Relaxed structures: P-3m1 Sc2C(0001) on R-3m CdCN2(01-12)

10 cells of Sc2C(0001) on 5 of CdCN2(01-12), with [14-50] along [4-3-11]; the film is strained by +0.8% and −3.4% in the plane and +0.5% along its normal. The learned potential PET-MAD placed the film on the substrate, for up to three pairs of terminations. DFT then relaxed up to 6 Å on each side of the interface, with the rest of the substrate held and the rest of the film rigid, and the same atoms of each slab alone.

The interface (65 C, 35 Cd, 70 N and 60 Sc atoms), relaxed in r2SCAN+rVV10:
230
Lattice="-7.0657 5.2726 0 -3.5329 -10.5452 0 0 0 48" pbc="T T F"
N -5.296 -8.666 7.322
N -8.829 -3.394 7.322
N -5.296 -3.394 7.322
N -1.763 -3.394 7.322
N -5.296 1.879 7.322
C -8.829 -4.569 7.634
C -5.296 -4.569 7.634
C -1.764 -4.569 7.634
C -5.296 0.704 7.634
C -1.764 0.704 7.634
Cd -7.062 -7.275 7.72
Cd -3.53 -7.275 7.72
Cd -7.062 -2.002 7.72
Cd -3.53 -2.002 7.72
Cd -7.062 3.27 7.72
N -8.83 -5.762 7.971
N -5.297 -5.762 7.971
N -8.83 -0.49 7.971
N -5.297 -0.49 7.971
N -1.764 -0.49 7.971
N -7.067 -7.413 10.073
N -3.534 -7.413 10.073
N -7.067 -2.14 10.073
N -3.534 -2.14 10.073
N -7.067 3.132 10.073
Cd -8.833 -5.924 10.409
Cd -5.3 -5.924 10.409
Cd -8.833 -0.651 10.409
Cd -5.3 -0.651 10.409
Cd -1.768 -0.651 10.409
C -3.533 -8.567 10.48
C -7.066 -3.294 10.48
C -3.533 -3.294 10.48
C -7.066 1.979 10.48
C -3.533 1.978 10.48
N -3.532 -9.723 10.888
N -7.065 -4.451 10.888
N -3.532 -4.451 10.888
N -7.065 0.822 10.888
N -3.532 0.822 10.888
N -8.832 -6.237 12.77
N -5.299 -6.237 12.77
N -8.832 -0.964 12.77
N -5.299 -0.964 12.77
N -1.766 -0.964 12.77
Cd -3.533 -10.007 13.246
C -5.299 -7.371 13.246
Cd -7.066 -4.734 13.246
Cd -3.533 -4.734 13.246
C -8.832 -2.098 13.246
C -5.299 -2.098 13.246
C -1.766 -2.098 13.246
Cd -7.066 0.538 13.246
Cd -3.533 0.538 13.246
C -5.299 3.175 13.246
N -5.299 -8.505 13.722
N -8.832 -3.232 13.722
N -5.299 -3.232 13.722
N -1.766 -3.232 13.722
N -5.299 2.04 13.722
N -3.533 -10.325 15.592
N -7.066 -5.053 15.592
N -3.533 -5.053 15.592
N -7.066 0.22 15.592
N -3.533 0.22 15.592
Cd -5.299 -8.823 16.067
C -7.066 -6.187 16.067
C -3.533 -6.187 16.067
Cd -8.832 -3.551 16.067
Cd -5.299 -3.551 16.067
Cd -1.766 -3.551 16.067
C -7.066 -0.915 16.067
C -3.533 -0.914 16.067
Cd -5.299 1.722 16.067
C -7.066 4.358 16.067
N -7.066 -7.321 16.543
N -3.533 -7.321 16.543
N -7.066 -2.049 16.543
N -3.533 -2.049 16.543
N -7.066 3.224 16.543
N -5.299 -9.142 18.413
N -8.832 -3.869 18.413
N -5.299 -3.869 18.413
N -1.766 -3.869 18.413
N -5.299 1.403 18.413
Cd -7.066 -7.64 18.889
Cd -3.533 -7.64 18.889
C -8.832 -5.003 18.889
C -5.299 -5.003 18.889
C -1.766 -5.003 18.889
Cd -7.066 -2.367 18.889
Cd -3.533 -2.367 18.889
C -5.299 0.269 18.889
C -1.766 0.269 18.889
Cd -7.066 2.905 18.889
N -8.832 -6.138 19.365
N -5.299 -6.138 19.365
N -8.832 -0.865 19.365
N -5.299 -0.865 19.365
N -1.766 -0.865 19.365
N -3.589 2.549 21.135
N -3.535 -8.051 21.17
N -3.572 -2.813 21.188
N -7.074 -2.73 21.162
N -7.083 2.582 21.15
C -3.57 -9.136 21.729
Cd -5.256 -6.497 21.708
Cd -8.792 -6.362 21.688
C -6.97 -3.81 21.734
Cd -8.775 -1.226 21.701
Cd -1.834 -1.2 21.665
Cd -5.332 -1.141 21.709
C -7.087 1.503 21.725
C -3.592 1.453 21.665
C -3.51 -3.889 21.76
N -3.591 -10.241 22.289
N -6.866 -4.881 22.342
N -3.588 0.359 22.253
N -3.46 -4.984 22.351
N -7.083 0.446 22.376
N -5.499 -7.627 23.648
N -5.456 -2.089 23.729
N -1.854 -2.134 23.735
N -8.966 -2.156 23.765
N -5.394 3.381 23.77
Cd -5.67 -4.462 24.472
Cd -3.64 0.863 24.538
Cd -2.643 -5.226 24.603
Cd -0.418 -0.042 24.559
Cd -6.952 1.539 24.579
C -5.066 -7.552 24.758
C -8.363 -6.799 24.774
C -8.778 -2.789 24.76
C -2.483 -2.167 24.763
C -5.828 -1.622 24.771
N -7.888 -6.511 25.886
N -8.623 -3.354 25.875
N -3.008 -2.221 25.893
N -6.164 -1.239 25.913
N -4.692 -7.525 25.956
Sc -3.435 -8.881 27.149
Sc -7.415 -4.716 27.134
Sc -6.602 -7.841 27.172
Sc -4.195 -5.798 27.204
Sc -1.737 -3.64 27.179
Sc -4.821 -2.581 27.157
Sc -7.981 -1.588 27.158
Sc -2.381 -0.516 27.195
Sc -5.595 0.5 27.176
Sc -6.216 3.706 27.194
C -9.218 -5.09 28.445
C -3.566 -4.01 28.443
C -1.087 -1.908 28.409
C -4.266 -0.853 28.44
C -7.45 0.2 28.426
C -4.986 2.305 28.431
C -2.864 -7.172 28.451
C -6.042 -6.128 28.456
C -6.753 -2.966 28.453
C -1.802 1.246 28.457
Sc -5.461 -4.345 29.646
Sc -0.497 -0.131 29.648
Sc -3.679 0.927 29.648
Sc -6.862 1.97 29.648
Sc -4.74 -7.521 29.689
Sc -7.917 -6.464 29.68
Sc -2.262 -5.412 29.651
Sc -8.629 -3.298 29.669
Sc -2.975 -2.241 29.688
Sc -6.155 -1.198 29.679
Sc -2.887 -7.261 32.706
Sc -6.067 -6.206 32.706
Sc -9.246 -5.152 32.706
Sc -3.594 -4.097 32.706
Sc -6.773 -3.043 32.706
Sc -1.121 -1.988 32.706
Sc -4.3 -0.934 32.706
Sc -7.48 0.121 32.706
Sc -1.827 1.175 32.706
Sc -5.007 2.23 32.706
C -4.769 -7.605 33.952
C -7.948 -6.551 33.952
C -2.296 -5.496 33.952
C -5.476 -4.442 33.952
C -8.655 -3.387 33.952
C -3.002 -2.333 33.952
C -6.182 -1.278 33.952
C -0.529 -0.224 33.952
C -3.709 0.831 33.952
C -6.889 1.885 33.952
Sc -3.472 -9 35.195
Sc -6.651 -7.945 35.195
Sc -4.178 -5.836 35.195
Sc -7.358 -4.782 35.195
Sc -1.705 -3.727 35.195
Sc -4.885 -2.673 35.195
Sc -8.065 -1.618 35.195
Sc -2.412 -0.564 35.195
Sc -5.592 0.491 35.195
Sc -6.298 3.655 35.195
Sc -4.919 -8.014 38.153
Sc -8.098 -6.959 38.153
Sc -2.446 -5.905 38.153
Sc -5.625 -4.85 38.153
Sc -8.805 -3.796 38.153
Sc -3.152 -2.741 38.153
Sc -6.332 -1.687 38.153
Sc -0.679 -0.632 38.153
Sc -3.859 0.423 38.153
Sc -7.038 1.477 38.153
C -3.622 -9.414 39.429
C -4.328 -6.25 39.429
C -7.508 -5.196 39.429
C -1.855 -4.141 39.429
C -5.035 -3.087 39.429
C -8.214 -2.032 39.429
C -2.562 -0.977 39.429
C -5.741 0.077 39.429
C -3.268 2.186 39.429
C -6.448 3.241 39.429
Sc -3.029 -7.642 40.615
Sc -6.208 -6.587 40.615
Sc -9.388 -5.533 40.615
Sc -3.735 -4.478 40.615
Sc -6.915 -3.424 40.615
Sc -1.262 -2.369 40.615
Sc -4.442 -1.315 40.615
Sc -7.621 -0.26 40.615
Sc -1.969 0.794 40.615
Sc -5.149 1.849 40.615

The strained slab of P-3m1 Sc2C(0001) alone (30 C and 60 Sc atoms), relaxed in r2SCAN+rVV10:
90
Lattice="-7.0657 5.2726 0 -3.5329 -10.5452 0 0 0 26.88" pbc="T T F"
Sc -4.709 -7.278 6.755
Sc -7.889 -6.224 6.755
Sc -2.236 -5.169 6.755
Sc -5.416 -4.115 6.755
Sc -8.595 -3.06 6.755
Sc -2.943 -2.006 6.755
Sc -6.122 -0.951 6.755
Sc -0.469 0.103 6.755
Sc -3.649 1.158 6.755
Sc -6.829 2.212 6.755
C -3.408 -8.671 7.874
C -6.588 -7.617 7.874
C -4.115 -5.508 7.874
C -7.294 -4.453 7.873
C -1.642 -3.398 7.873
C -4.821 -2.344 7.873
C -8.001 -1.289 7.873
C -2.348 -0.235 7.873
C -5.528 0.82 7.873
C -6.234 3.983 7.874
Sc -5.291 -9.027 9.201
Sc -2.818 -6.918 9.201
Sc -5.998 -5.863 9.201
Sc -9.177 -4.808 9.201
Sc -3.525 -3.754 9.201
Sc -6.705 -2.7 9.201
Sc -1.052 -1.645 9.201
Sc -4.231 -0.59 9.201
Sc -7.411 0.464 9.201
Sc -4.938 2.573 9.201
Sc -3.5 -8.944 12.197
Sc -6.68 -7.889 12.197
Sc -4.207 -5.78 12.197
Sc -7.386 -4.725 12.197
Sc -1.734 -3.671 12.197
Sc -4.913 -2.616 12.197
Sc -8.093 -1.562 12.197
Sc -2.44 -0.507 12.197
Sc -5.62 0.547 12.197
Sc -6.327 3.711 12.197
C -2.909 -7.179 13.443
C -6.089 -6.125 13.443
C -9.268 -5.07 13.443
C -3.616 -4.016 13.443
C -6.795 -2.961 13.443
C -1.143 -1.906 13.443
C -4.322 -0.852 13.443
C -7.502 0.203 13.443
C -1.849 1.257 13.443
C -5.029 2.312 13.443
Sc -4.792 -7.519 14.685
Sc -7.971 -6.464 14.685
Sc -2.319 -5.41 14.685
Sc -5.498 -4.355 14.685
Sc -8.678 -3.301 14.685
Sc -3.025 -2.246 14.685
Sc -6.205 -1.192 14.685
Sc -0.552 -0.137 14.685
Sc -3.732 0.917 14.685
Sc -6.911 1.972 14.685
Sc -3.059 -7.587 17.644
Sc -6.238 -6.533 17.644
Sc -9.418 -5.478 17.644
Sc -3.765 -4.424 17.644
Sc -6.945 -3.369 17.644
Sc -1.292 -2.315 17.644
Sc -4.472 -1.26 17.644
Sc -7.652 -0.206 17.644
Sc -1.999 0.849 17.644
Sc -5.178 1.903 17.644
C -4.941 -7.933 18.92
C -8.121 -6.878 18.92
C -2.468 -5.824 18.92
C -5.648 -4.769 18.92
C -8.828 -3.715 18.92
C -3.175 -2.66 18.92
C -6.355 -1.606 18.92
C -0.702 -0.551 18.92
C -3.882 0.503 18.92
C -7.061 1.558 18.92
Sc -3.642 -9.325 20.106
Sc -4.349 -6.161 20.106
Sc -7.528 -5.106 20.106
Sc -1.876 -4.052 20.106
Sc -5.055 -2.997 20.106
Sc -8.235 -1.943 20.106
Sc -2.582 -0.888 20.106
Sc -5.762 0.166 20.106
Sc -3.289 2.275 20.106
Sc -6.468 3.33 20.106
